Relaxed surfaces of Ta2N (P-31m)

Miller indices refer to the conventional cell with roughly a = 5.3 Å, c = 4.9 Å. A slab's termination, or an adsorbate's site, needn't be the most stable one. Unless it was free, the lattice is the bulk crystal's, which may come from another functional.

A (11-21) slab (30 N and 60 Ta atoms), relaxed in r2SCAN:
90
Lattice="7.2314 0 0 -2.8436 14.1805 0 0 0 26.5565" pbc="T T F"
N 7.221 0.009 7.63
N 2.181 6.13 8.441
N -1.17 10.825 8.427
N 0.75 13.193 8.432
N 0.23 3.77 8.451
Ta -1.439 13.006 8.472
Ta 5.372 3.661 8.62
Ta 0.01 5.945 8.625
Ta 1.92 8.198 8.604
Ta 3.98 10.678 8.636
Ta 3.299 1.085 8.662
Ta 0.439 1.618 8.736
Ta 2.906 13.409 8.732
Ta 4.307 6.313 8.849
Ta 2.315 4.033 8.879
Ta -0.931 8.698 8.851
Ta 0.904 11.106 8.866
N 3.825 2.804 9.761
N 2.406 9.869 9.775
Ta 5.337 1.547 10.717
Ta 0.099 3.897 10.774
Ta 2.014 6.241 10.778
Ta 3.917 8.648 10.774
Ta -1.303 10.974 10.76
Ta 0.602 13.289 10.757
N 0.247 1.734 10.898
N 4.168 6.509 10.949
N -1.168 8.807 10.946
N 2.748 13.59 10.894
Ta 2.372 2.013 11.128
Ta 2.892 11.449 11.128
Ta -2.359 13.783 11.081
Ta 4.332 4.358 11.156
Ta -0.94 6.693 11.188
Ta 0.974 9.074 11.156
N 0.535 5.489 12.139
N -0.89 12.579 12.104
Ta 0.03 1.953 13.067
Ta 2.004 4.289 13.105
Ta 3.915 6.673 13.111
Ta -1.384 9.028 13.106
Ta 0.574 11.374 13.093
Ta 2.483 13.766 13.064
N 2.178 2.14 13.272
N 4.147 4.528 13.284
N 0.765 9.228 13.284
N 2.716 11.621 13.273
Ta -0.435 14.176 13.446
Ta 4.32 2.379 13.452
Ta -0.937 4.715 13.49
Ta 0.997 7.083 13.492
Ta 2.906 9.475 13.463
Ta -2.367 11.821 13.45
N 5.789 1.18 14.417
N 4.371 8.27 14.452
Ta 1.993 2.31 15.4
Ta 3.952 4.656 15.428
Ta 0.589 9.4 15.428
Ta 2.507 11.775 15.401
Ta -2.811 14.156 15.368
Ta -1.392 7.066 15.476
N 2.156 0.159 15.608
N 4.649 12.042 15.611
N 6.078 4.934 15.659
N 0.733 7.259 15.663
Ta 4.311 0.427 15.778
Ta 6.225 2.771 15.782
Ta 0.987 5.122 15.839
Ta 2.879 7.56 15.799
Ta 4.784 9.875 15.796
Ta -0.436 12.201 15.783
N 2.499 3.865 16.795
N 1.075 10.98 16.781
Ta 2.017 0.355 17.708
Ta 4.009 2.636 17.678
Ta 2.577 9.743 17.69
Ta 4.412 12.151 17.705
Ta 5.886 5.05 17.821
Ta 0.575 7.44 17.825
Ta 6.314 0.723 17.932
Ta 0.953 3.008 17.936
Ta 3.025 5.583 17.894
Ta -0.499 10.171 17.921
Ta 1.561 12.651 17.952
N 4.143 0.538 18.115
N 6.094 2.898 18.105
N 2.73 7.656 18.124
Ta 4.92 7.843 18.084
N 4.651 10.024 18.129
N -0.896 6.66 18.926

A (11-21) slab (15 N and 30 Ta atoms), relaxed in r2SCAN with the first 18 atoms held:
45
Lattice="7.2314 0 0 1.4218 7.0902 0 0 0 25.5771" pbc="T T F"
Ta 3.41 0.819 10.761
Ta 1.474 3.182 10.761
Ta 6.768 5.546 10.761
N 5.552 0.599 10.947
N 1.679 5.326 10.947
Ta 0.463 0.379 11.133
Ta 5.758 2.743 11.133
Ta 3.821 5.106 11.133
N 1.937 1.587 12.113
Ta 5.347 0.431 13.092
Ta 3.41 2.794 13.092
Ta 1.474 5.158 13.092
N 5.552 2.574 13.278
N 3.616 4.938 13.278
Ta 7.694 2.354 13.464
Ta 5.758 4.718 13.465
Ta 3.821 7.081 13.464
N 7.231 5.925 14.444
N 8.633 7.074 7.656
N 3.59 0.972 8.452
Ta 1.404 1.15 8.499
N 1.659 3.329 8.452
Ta 6.798 3.464 8.647
Ta 4.733 5.984 8.647
Ta 5.739 0.751 8.766
Ta 1.865 5.479 8.766
Ta 3.73 3.056 8.889
N 5.247 4.299 9.781
Ta 0.047 0.039 15.399
Ta 5.364 2.42 15.418
Ta 3.427 4.783 15.418
N 7.509 2.156 15.634
N 3.591 6.939 15.634
Ta 2.425 1.987 15.796
Ta 7.664 4.321 15.791
Ta 5.744 6.665 15.791
N 3.929 3.219 16.809
Ta 7.282 2.06 17.73
Ta 5.442 4.459 17.683
Ta 3.452 6.735 17.73
Ta 7.763 6.361 17.949
Ta 4.431 1.536 17.963
Ta 2.377 4.043 17.963
N 7.528 4.188 18.128
N 5.586 6.557 18.128

A (0001) slab (18 N and 36 Ta atoms), relaxed in r2SCAN:
54
Lattice="5.2922 0 0 0 9.1664 0 0 0 29.6841" pbc="T T F"
N 2.551 1.56 7.746
N 2.551 7.606 7.746
Ta 3.471 0 8.599
Ta 3.497 3.048 8.674
Ta 3.497 6.119 8.674
Ta 0.863 1.616 8.771
Ta 0.863 7.55 8.771
Ta 0.743 4.583 8.85
N 5.283 0 9.925
N 2.656 4.583 9.954
Ta 1.764 0 11.109
Ta 4.407 1.528 11.111
Ta 1.781 3.056 11.14
Ta 4.425 4.583 11.118
Ta 1.781 6.111 11.14
Ta 4.407 7.639 11.111
N 2.649 1.519 12.375
N 0.003 3.046 12.377
N 0.003 6.12 12.377
N 2.649 7.647 12.375
Ta 3.518 0 13.63
Ta 0.888 1.53 13.638
Ta 3.542 3.054 13.627
Ta 0.897 4.583 13.619
Ta 3.542 6.112 13.627
Ta 0.888 7.636 13.638
N 5.288 0 14.846
N 2.651 4.583 14.838
Ta 1.759 3.053 16.046
Ta 1.759 6.113 16.046
Ta 1.749 0 16.065
Ta 4.396 1.529 16.057
Ta 4.42 4.583 16.054
Ta 4.396 7.637 16.057
N 2.643 1.537 17.307
N 5.289 3.064 17.309
N 5.289 6.102 17.309
N 2.643 7.629 17.307
Ta 0.865 1.528 18.544
Ta 0.865 7.639 18.544
Ta 3.514 0 18.566
Ta 3.531 3.056 18.573
Ta 0.883 4.583 18.575
Ta 3.531 6.111 18.573
N 5.282 0 19.73
N 2.655 4.583 19.759
Ta 1.903 0 20.834
Ta 1.784 2.967 20.913
Ta 1.784 6.199 20.913
Ta 4.441 1.536 21.01
Ta 4.441 7.631 21.01
Ta 4.467 4.583 21.085
N 0.095 3.023 21.938
N 0.095 6.143 21.938

A (10-11) slab (12 N and 24 Ta atoms), relaxed in r2SCAN with the first 15 atoms held:
36
Lattice="5.2922 0 0 2.6461 6.7299 0 0 0 27.7419" pbc="T T F"
Ta 7.056 6.579 11.342
Ta 3.528 2.719 11.925
N 2.646 0.764 12.193
Ta 4.41 5.539 12.461
N 5.292 3.609 12.752
Ta 0.882 1.678 13.043
N 2.646 6.453 13.312
Ta 7.056 4.498 13.58
Ta 3.528 0.638 14.162
Ta 4.41 3.458 14.698
Ta 3.528 6.327 15.281
N 2.646 4.372 15.549
Ta 1.764 2.417 15.817
N 2.646 0.487 16.108
Ta 6.174 5.287 16.4
Ta 1.249 0.304 7.655
Ta 1.677 2.936 8.145
Ta 6.14 5.733 8.659
N 5.257 3.859 8.774
Ta 4.435 1.927 9.139
N 5.263 0.002 9.311
Ta 3.539 4.804 9.602
N 2.646 2.847 9.973
Ta 1.747 0.89 10.264
Ta 6.185 3.74 10.845
N 5.33 3.337 16.671
Ta 4.41 1.387 16.909
Ta 3.554 4.194 17.472
Ta 1.779 0.462 18.101
Ta 6.191 3.224 18.655
N 5.31 1.267 18.943
Ta 7.16 6.01 19.048
N 2.676 4.018 19.509
Ta 3.553 2.072 19.586
Ta 4.487 5.063 19.918
N 2.894 0.118 20.05

A (10-10) slab (18 N and 36 Ta atoms), relaxed in r2SCAN:
54
Lattice="5.2922 0 0 0 9.8561 0 0 0 28.6496" pbc="T T F"
N 0 0 7.495
Ta 1.636 1.101 7.678
Ta 3.656 8.755 7.678
N 2.634 2.485 8.874
N 2.658 7.371 8.874
Ta 4.332 1.244 8.994
Ta 0.96 8.612 8.994
Ta 0.927 3.718 9.132
Ta 4.365 6.138 9.132
Ta 3.498 3.717 10.437
Ta 1.794 6.139 10.437
Ta 1.734 1.23 10.54
N 5.268 2.49 10.514
N 0.024 7.366 10.514
Ta 3.559 8.627 10.54
N 2.646 0 12.041
Ta 4.399 1.226 12.007
Ta 0.859 3.735 12.049
N 2.646 4.928 12.015
Ta 4.433 6.121 12.049
Ta 0.893 8.63 12.007
Ta 1.759 1.211 13.571
N 0 2.467 13.564
Ta 3.515 3.708 13.554
Ta 1.777 6.148 13.554
N 0 7.389 13.564
Ta 3.533 8.645 13.571
Ta 4.423 1.22 15.095
N 2.646 2.461 15.086
Ta 0.887 3.717 15.078
Ta 4.405 6.139 15.078
N 2.647 7.395 15.086
Ta 0.869 8.636 15.095
N 0 0 16.634
Ta 1.787 1.193 16.6
Ta 3.539 3.702 16.642
N 0 4.928 16.609
Ta 1.753 6.155 16.642
Ta 3.505 8.663 16.6
N 2.67 2.438 18.136
Ta 0.913 3.699 18.109
Ta 4.38 6.158 18.109
N 2.622 7.418 18.136
Ta 4.44 1.211 18.213
Ta 0.852 8.645 18.213
Ta 1.719 1.21 19.518
Ta 3.573 8.646 19.518
Ta 3.606 3.684 19.656
Ta 1.686 6.173 19.656
N 0.012 2.443 19.776
N 5.28 7.413 19.776
Ta 1.01 3.827 20.972
Ta 4.282 6.029 20.972
N 2.646 4.928 21.155

A (20-21) slab (15 N and 30 Ta atoms), relaxed in r2SCAN:
45
Lattice="5.2922 0 0 2.6461 10.8696 0 0 0 24.9575" pbc="T T F"
Ta 6.988 8.232 7.732
N 5.272 9.193 8.003
Ta 6.252 5.303 8.056
N 2.683 6.437 8.237
Ta 1.681 2.365 8.324
Ta 3.683 10.334 8.542
N 5.266 3.522 8.555
Ta 4.416 7.443 8.83
Ta 3.578 4.668 9.151
Ta 4.46 1.82 9.555
Ta 6.168 9.769 9.879
N 2.667 2.891 10.065
Ta 1.751 6.881 10.247
N 5.275 0.002 10.326
Ta 6.216 4.016 10.606
N 5.261 7.987 10.762
Ta 1.764 1.093 10.907
Ta 3.501 9.131 11.256
Ta 4.386 6.218 11.615
Ta 3.552 3.359 11.945
N 2.643 7.361 12.156
Ta 4.424 0.458 12.287
N 5.292 4.469 12.479
Ta 6.16 8.479 12.671
N 2.649 1.576 12.801
Ta 1.74 5.578 13.013
Ta 0.906 2.719 13.343
Ta 4.437 10.675 13.702
Ta 3.529 7.845 14.051
N 5.323 0.95 14.195
Ta 4.369 4.921 14.351
N 5.309 8.935 14.632
Ta 3.542 2.056 14.711
N 2.626 6.046 14.892
Ta 7.063 10.038 15.078
Ta 6.124 7.117 15.403
Ta 1.714 4.269 15.807
Ta 0.876 1.494 16.128
N 5.318 5.415 16.403
Ta 4.256 9.472 16.415
Ta 3.611 6.572 16.633
N 2.61 2.5 16.72
Ta 4.333 3.634 16.902
N 2.666 10.613 16.955
Ta 3.597 0.705 17.226
